Relaxed surfaces of SiMn5O12 (Cmmm)

Miller indices refer to the conventional cell with roughly a = 18.4 Å, b = 6.2 Å, c = 2.8 Å. A slab's termination, or an adsorbate's site, needn't be the most stable one. Unless it was free, the lattice is the bulk crystal's, which may come from another functional.

A (100) slab (20 Mn, 48 O and 4 Si atoms), relaxed in r2SCAN:
72
Lattice="5.6374 0 0 2.8187 6.1771 0 0 0 32.7744" pbc="T T F"
O 6.772 4.02 6.707
O 4.192 3.906 6.781
Mn 2.688 4.239 7.572
Si 5.511 4.212 7.677
O 8.246 5.729 8.314
O 5.478 5.667 8.363
O 2.713 3.022 8.927
O 5.534 3.048 8.896
O 1.282 1.025 10.036
O 4.105 1.023 10.04
Mn 4.11 2.883 10.214
Mn 6.938 2.893 10.208
Mn 5.512 5.971 10.158
Mn 8.339 5.977 10.197
O 4.102 4.761 10.362
O 6.935 4.759 10.365
O 2.707 2.807 11.399
O 5.536 2.818 11.399
O 5.526 6.138 12.115
O 8.344 6.146 12.121
O 4.121 4.193 13.229
O 6.942 4.194 13.232
Mn 2.71 2.984 13.309
Mn 5.531 2.984 13.302
Mn 4.115 6.081 13.332
Mn 6.927 6.082 13.336
O 1.3 1.783 13.379
O 4.117 1.784 13.377
O 5.522 6.048 14.588
O 8.342 6.049 14.587
O 2.706 3.071 15.176
O 5.525 3.071 15.177
O 1.295 1.089 16.343
O 4.114 1.089 16.343
Mn 4.126 3.034 16.38
Mn 6.943 3.034 16.381
O 4.114 4.979 16.423
O 6.932 4.979 16.422
Si 5.523 6.122 16.385
Si 8.342 6.122 16.381
O 2.705 2.997 17.587
O 5.524 2.996 17.587
O 2.705 0.019 18.179
O 5.524 0.019 18.178
O 4.115 4.284 19.385
O 6.934 4.284 19.386
Mn 4.112 6.163 19.434
Mn 6.931 6.163 19.432
O 1.301 1.875 19.533
O 4.119 1.875 19.53
Mn 2.708 3.083 19.452
Mn 5.526 3.083 19.454
O 8.346 6.103 20.645
O 5.527 6.104 20.652
O 2.71 3.259 21.364
O 5.524 3.254 21.36
O 1.304 1.309 22.389
O 4.117 1.31 22.386
Mn 4.116 3.176 22.543
Mn 6.934 3.173 22.547
Mn 2.705 0.097 22.592
Mn 5.522 0.086 22.591
O 4.116 5.036 22.716
O 6.924 5.038 22.724
O 5.526 3.01 23.848
O 2.709 3.077 23.853
O 2.72 0.398 24.404
O 5.536 0.369 24.386
Si 5.533 1.828 25.048
Mn 2.721 1.899 25.194
O 1.176 2.108 25.974
O 4.267 2.102 25.993

A (100) slab (20 Mn, 48 O and 4 Si atoms), relaxed in r2SCAN:
72
Lattice="5.6374 0 0 2.8187 6.1771 0 0 0 32.0351" pbc="T T F"
O 2.817 6.154 7.156
O 5.635 6.154 7.156
O 1.412 1.89 8.188
O 4.231 1.89 8.188
O 4.227 4.235 8.19
O 7.045 4.235 8.19
Mn 4.226 6.15 8.268
Mn 7.044 6.15 8.268
Mn 2.818 3.062 8.415
Mn 5.636 3.062 8.415
O 2.817 6.152 9.601
O 5.635 6.152 9.601
O 2.813 3.059 10.196
O 5.631 3.059 10.196
Si 2.817 6.149 11.33
Si 5.635 6.149 11.33
O 1.407 1.126 11.403
O 4.225 1.126 11.403
Mn 1.419 3.061 11.434
Mn 4.238 3.061 11.434
O 4.226 4.995 11.397
O 7.044 4.995 11.397
O 2.819 3.061 12.616
O 5.638 3.061 12.616
O 2.817 6.144 13.175
O 5.635 6.144 13.175
Mn 4.222 6.148 14.409
Mn 7.041 6.148 14.409
O 1.413 1.851 14.482
O 4.232 1.851 14.482
Mn 2.819 3.059 14.518
Mn 5.638 3.059 14.518
O 4.227 4.266 14.486
O 7.045 4.266 14.486
O 2.82 6.149 15.636
O 5.639 6.149 15.636
O 2.82 3.054 16.399
O 5.639 3.054 16.399
O 4.227 4.938 17.549
O 7.045 4.938 17.549
Mn 2.819 6.144 17.517
Mn 5.638 6.144 17.517
O 1.413 1.175 17.553
O 4.232 1.175 17.553
Mn 1.404 3.056 17.626
Mn 4.222 3.056 17.626
O 2.817 3.06 18.86
O 5.635 3.06 18.86
O 2.819 6.142 19.419
O 5.638 6.142 19.419
O 1.407 1.901 20.632
O 4.225 1.901 20.632
O 4.226 4.208 20.638
O 7.044 4.208 20.638
Mn 4.238 6.143 20.601
Mn 7.057 6.143 20.601
Si 2.817 3.055 20.705
Si 5.635 3.055 20.705
O 2.813 6.144 21.839
O 5.631 6.144 21.839
O 2.817 3.051 22.434
O 5.635 3.051 22.434
Mn 2.818 6.142 23.62
Mn 5.636 6.142 23.62
O 1.412 1.136 23.847
O 4.231 1.136 23.847
Mn 1.407 3.053 23.768
Mn 4.226 3.053 23.768
O 4.227 4.969 23.845
O 7.045 4.969 23.845
O 2.817 3.049 24.879
O 5.635 3.049 24.879

A (010) slab (40 Mn, 96 O and 8 Si atoms), relaxed in r2SCAN:
144
Lattice="5.6374 0 0 2.8187 18.4944 0 0 0 25.9642" pbc="T T F"
O 1.414 6.171 7.099
O 4.232 6.171 7.099
O 4.222 12.35 7.099
O 7.041 12.35 7.099
O 1.409 0.013 7.259
O 4.227 0.013 7.259
Si 2.818 0.012 8.241
Si 5.637 0.012 8.241
O 2.817 4.211 8.151
O 5.636 4.211 8.151
Mn 2.829 6.158 8.205
Mn 5.648 6.158 8.205
O 2.818 8.083 8.238
O 5.637 8.083 8.238
O 2.818 10.436 8.238
O 5.636 10.436 8.238
Mn 2.807 12.361 8.206
Mn 5.626 12.361 8.206
O 2.815 14.308 8.152
O 5.633 14.308 8.152
O 2.819 1.836 8.286
O 5.637 1.836 8.286
O 2.818 16.683 8.284
O 5.637 16.683 8.284
Mn 1.404 3.046 8.449
Mn 4.222 3.046 8.449
Mn 4.225 15.474 8.449
Mn 7.044 15.474 8.449
Mn 1.414 9.26 8.497
Mn 4.233 9.26 8.497
O 1.408 0.01 9.521
O 4.227 0.01 9.521
O 1.402 6.15 9.518
O 4.22 6.15 9.518
O 4.236 12.363 9.519
O 7.055 12.363 9.519
O 1.4 3.134 10.223
O 4.219 3.134 10.223
O 4.234 15.391 10.223
O 7.052 15.391 10.223
O 4.228 9.263 10.293
O 7.047 9.263 10.293
Mn 1.404 6.222 11.336
Mn 4.223 6.222 11.336
Mn 4.221 12.297 11.337
Mn 7.04 12.297 11.337
Mn 1.418 0.012 11.368
Mn 4.237 0.012 11.368
O 2.816 1.235 11.422
O 5.635 1.235 11.422
O 2.818 5.004 11.431
O 5.637 5.004 11.431
O 2.816 7.48 11.398
O 5.635 7.48 11.398
O 2.816 11.041 11.406
O 5.635 11.041 11.406
O 2.819 13.517 11.425
O 5.637 13.517 11.425
O 2.817 17.286 11.429
O 5.636 17.286 11.429
Mn 2.824 3.112 11.483
Mn 5.642 3.112 11.483
Si 2.816 9.26 11.499
Si 5.635 9.26 11.499
Mn 2.811 15.408 11.483
Mn 5.63 15.408 11.483
O 4.225 9.258 12.566
O 7.044 9.258 12.566
O 1.41 3.095 12.66
O 4.229 3.095 12.66
O 4.225 15.423 12.659
O 7.044 15.423 12.659
O 1.41 6.181 13.304
O 4.229 6.181 13.304
O 4.225 12.348 13.305
O 7.044 12.348 13.305
O 1.407 0.018 13.399
O 4.225 0.018 13.399
Si 2.816 0.016 14.465
Si 5.635 0.016 14.465
O 2.818 4.273 14.533
O 5.637 4.273 14.533
Mn 2.824 6.164 14.481
Mn 5.642 6.164 14.481
O 2.816 8.041 14.542
O 5.635 8.041 14.542
O 2.817 10.485 14.535
O 5.636 10.485 14.535
Mn 2.811 12.363 14.481
Mn 5.63 12.363 14.481
O 2.819 14.254 14.539
O 5.637 14.254 14.539
O 2.816 1.797 14.567
O 5.635 1.797 14.567
Mn 1.404 3.054 14.628
Mn 4.223 3.054 14.628
Mn 1.418 9.264 14.597
Mn 4.237 9.264 14.597
Mn 4.221 15.473 14.627
Mn 7.04 15.473 14.627
O 2.816 16.73 14.558
O 5.635 16.73 14.558
O 1.41 0.013 15.671
O 4.228 0.013 15.671
O 1.4 6.142 15.741
O 4.219 6.142 15.741
O 4.234 12.38 15.741
O 7.052 12.38 15.741
O 1.402 3.126 16.446
O 4.22 3.126 16.446
O 4.227 9.266 16.444
O 7.046 9.266 16.444
O 4.236 15.408 16.445
O 7.055 15.408 16.445
Mn 1.414 0.016 17.467
Mn 4.233 0.016 17.467
Mn 1.404 6.23 17.515
Mn 4.222 6.23 17.515
Mn 4.225 12.297 17.515
Mn 7.044 12.297 17.515
O 2.818 1.193 17.726
O 5.637 1.193 17.726
O 2.819 7.44 17.678
O 5.637 7.44 17.678
Si 2.818 9.264 17.723
Si 5.637 9.264 17.723
O 2.818 11.088 17.68
O 5.637 11.088 17.68
O 2.818 17.334 17.727
O 5.636 17.334 17.727
Mn 2.829 3.119 17.759
Mn 5.648 3.119 17.759
O 2.817 5.065 17.813
O 5.636 5.065 17.813
O 2.815 13.463 17.812
O 5.633 13.463 17.812
Mn 2.807 15.41 17.758
Mn 5.626 15.41 17.758
O 4.227 9.263 18.705
O 7.046 9.263 18.705
O 1.414 3.105 18.865
O 4.232 3.105 18.865
O 4.222 15.421 18.865
O 7.041 15.421 18.865

A (110) slab (20 Mn, 48 O and 4 Si atoms), relaxed in r2SCAN:
72
Lattice="5.6374 0 0 2.8187 9.7533 0 0 0 25.9931" pbc="T T F"
O 2.814 7.857 7.485
O 5.637 8.094 7.661
O 1.413 3.517 7.948
O 4.222 3.51 7.949
O 5.631 5.726 8.148
Mn 4.163 6.871 8.139
Mn 7.109 6.878 8.136
O 2.816 5.658 8.238
O 1.424 0.591 8.28
O 4.201 0.6 8.273
Si 5.634 9.576 8.343
Mn 5.633 3.959 8.938
Mn 2.814 3.88 9
O 5.635 2.264 9.808
O 2.815 2.226 9.857
O 4.215 7.358 9.858
O 7.066 7.361 9.856
Mn 1.354 1.098 10.07
Mn 4.284 1.096 10.067
O 5.638 9.507 10.122
O 1.415 4.462 10.177
O 4.238 4.464 10.175
O 2.81 9.605 10.403
Mn 2.809 7.847 11.059
Mn 5.628 7.756 11.06
O 5.637 6.047 11.714
O 2.818 6.061 11.723
O 1.406 1.537 11.947
O 4.221 1.54 11.948
Mn 1.406 4.833 11.948
Mn 4.213 4.832 11.946
O 4.247 8.277 12.132
O 7.019 8.274 12.134
O 5.632 3.648 12.338
O 2.812 3.658 12.347
Si 2.813 1.964 12.993
Si 5.632 1.964 13
O 5.631 0.27 13.646
O 2.813 0.28 13.655
O 4.247 5.404 13.861
O 7.019 5.407 13.859
O 1.402 2.388 14.045
O 4.225 2.391 14.046
Mn 4.213 8.849 14.048
Mn 7.044 8.848 14.045
O 2.818 7.621 14.27
O 5.637 7.635 14.279
Mn 2.809 5.834 14.934
Mn 5.628 5.926 14.933
O 2.81 4.076 15.59
O 4.238 9.217 15.818
O 7.053 9.22 15.816
Mn 1.466 2.832 15.926
Mn 4.173 2.83 15.923
O 5.638 4.175 15.871
O 5.634 1.702 16.136
O 4.215 6.323 16.135
O 7.066 6.321 16.137
O 2.817 1.663 16.185
Mn 5.633 0.048 16.993
Mn 5.633 9.722 17.056
O 1.382 3.328 17.72
O 4.243 3.337 17.713
Si 5.634 4.105 17.65
O 2.816 8.023 17.755
O 5.631 7.956 17.845
Mn 4.163 6.81 17.854
Mn 7.109 6.804 17.857
O 1.404 0.418 18.044
O 4.232 0.411 18.045
O 5.637 5.587 18.332
O 2.814 5.824 18.508

A (310) slab (30 Mn, 72 O and 6 Si atoms), relaxed in r2SCAN with the first 42 atoms held:
108
Lattice="5.6374 0 0 0 13.0994 0 0 0 26.9531" pbc="T T F"
O 2.817 1.298 11.092
O 5.636 1.298 11.092
O 1.408 3.54 11.501
O 4.226 3.54 11.501
O 1.413 7.905 11.503
O 4.232 7.905 11.503
O 1.408 12.32 11.549
O 4.227 12.32 11.549
Mn 0.001 4.4 12.35
Mn 2.82 4.4 12.35
Si 2.817 0.026 12.358
Si 5.636 0.026 12.358
Mn 0.001 8.752 12.366
Mn 2.82 8.752 12.366
O 1.408 0.832 13.167
O 4.227 0.832 13.167
O 1.413 5.246 13.213
O 4.232 5.246 13.213
O 1.408 9.612 13.215
O 4.226 9.612 13.215
O 2.817 11.854 13.624
O 5.636 11.854 13.624
O 2.818 3.064 13.679
O 5.637 3.064 13.679
O 0.001 7.404 13.706
O 2.82 7.404 13.706
Mn 1.418 2.214 14.538
Mn 4.237 2.214 14.538
Mn 1.405 10.978 14.507
Mn 4.224 10.978 14.507
Mn 1.405 6.549 14.569
Mn 4.224 6.549 14.569
O 2.818 1.363 15.397
O 5.637 1.363 15.397
O 0.001 10.122 15.371
O 2.82 10.122 15.371
O 2.817 5.673 15.453
O 5.636 5.673 15.453
O 1.408 7.915 15.861
O 4.226 7.915 15.861
O 1.413 12.28 15.864
O 4.232 12.28 15.864
O 1.35 3.638 7.113
O 4.168 3.638 7.113
O 0.903 8.273 7.147
O 3.722 8.273 7.147
O 1.461 12.46 7.08
O 4.279 12.46 7.08
Mn 2.77 4.265 8.029
Mn 5.589 4.265 8.029
Si 2.322 8.583 7.991
Si 5.141 8.583 7.991
Mn 0.046 13.065 8.004
Mn 2.865 13.065 8.004
O 1.452 1.042 8.732
O 4.27 1.042 8.732
O 1.335 5.382 8.693
O 4.153 5.382 8.693
O 1.702 9.883 8.71
O 4.521 9.883 8.71
O 2.646 7.511 9.25
O 5.465 7.511 9.25
O 0.002 3.115 9.395
O 2.82 3.115 9.395
O 0.106 11.97 9.407
O 2.925 11.97 9.407
Mn 1.302 6.569 10.128
Mn 4.121 6.569 10.128
Mn 1.41 2.15 10.192
Mn 4.228 2.15 10.192
Mn 1.554 10.971 10.161
Mn 4.372 10.971 10.161
O 2.732 5.717 10.958
O 5.55 5.717 10.958
O 0.096 10.09 11.013
O 2.915 10.09 11.013
O 1.409 3.599 15.889
O 4.228 3.599 15.889
Mn 0.006 0.019 16.746
Mn 2.825 0.019 16.746
Si 0 4.372 16.685
Si 2.819 4.372 16.685
Mn 2.814 8.759 16.726
Mn 5.633 8.759 16.726
O 1.411 5.241 17.46
O 4.229 5.241 17.46
O 1.407 0.941 17.572
O 4.226 0.941 17.572
O 1.412 9.683 17.551
O 4.231 9.683 17.551
O 0.001 3.242 17.996
O 2.819 3.242 17.996
O 0 7.539 18.119
O 2.818 7.539 18.119
O 2.818 11.933 18.171
O 5.637 11.933 18.171
Mn 1.408 2.236 18.819
Mn 4.226 2.236 18.819
Mn 1.416 6.449 18.809
Mn 4.235 6.449 18.809
Mn 1.405 10.87 18.895
Mn 4.223 10.87 18.895
O 0.003 5.809 19.721
O 2.822 5.809 19.721
O 0.003 1.677 19.774
O 2.822 1.677 19.774
O 2.813 10.252 19.818
O 5.632 10.252 19.818
